Relaxed crystal structures

LiSiS2 (P2/m), relaxed in r2SCAN+rVV10:
{"group": "P2/m", "cell": {"a": 6.232, "b": 3.445, "c": 6.853, "beta": 93.71}, "sites": [["Li", "1a", 0, 0, 0], ["Li", "1c", 0, 0, 0.5], ["Si", "2n", 0.4667, 0.5, 0.3319], ["S", "2m", 0.3509, 0, 0.7688], ["S", "2n", 0.1412, 0.5, 0.2526]]}

LiSiS2 (P2/c), relaxed in r2SCAN+rVV10:
{"group": "P2/c", "cell": {"a": 7.383, "b": 7.85, "c": 6.181, "beta": 109}, "sites": [["Li", "4g", 0.1545, 0.1442, 0.1314], ["Si", "4g", 0.3334, 0.369, 0.6876], ["S", "4g", 0.2079, 0.1457, 0.5305], ["S", "4g", 0.2324, 0.4063, 0.9773]]}

NaSiS2 (P2/m), relaxed in r2SCAN+rVV10:
{"group": "P2/m", "cell": {"a": 6.533, "b": 3.51, "c": 7.465, "beta": 94.51}, "sites": [["Na", "1a", 0, 0, 0], ["Na", "1c", 0, 0, 0.5], ["Si", "2n", 0.4682, 0.5, 0.343], ["S", "2m", 0.3635, 0, 0.7536], ["S", "2n", 0.1607, 0.5, 0.2597]]}
